Relaxed point defects in ThLa2Al4 (Immm)

Each is one defect in a periodic cell, named by the atoms that it adds and removes. Nearby atoms may have rearranged, and its site needn't be the most stable one. Unless it was free, the lattice is the bulk crystal's, which may come from another functional.

One interstitial H atom (Al8HLa4Th2, net moment 0.7 μB), relaxed in r2SCAN with the lattice free:
15
Lattice="4.3622 0 4.3732 -2.1766 9.9566 2.1822 -0.0001 -19.9131 0" pbc="T T T"
La 0.019 -3.731 0.113
Al 0.009 -11.216 2.175
Al 0.009 -8.694 2.175
La -2.111 -6.225 2.198
La 2.13 -6.225 2.152
H 0.009 -5.005 2.175
Th 0.009 -0.012 2.175
La 0 -3.731 4.236
Al 4.269 -12.588 4.363
Th 2.19 -9.954 4.361
Al 0.03 -7.325 4.382
Al 2.19 -1.268 4.361
Al 2.19 1.254 4.361
Al 0.112 7.325 4.36
Al 2.174 2.632 6.523
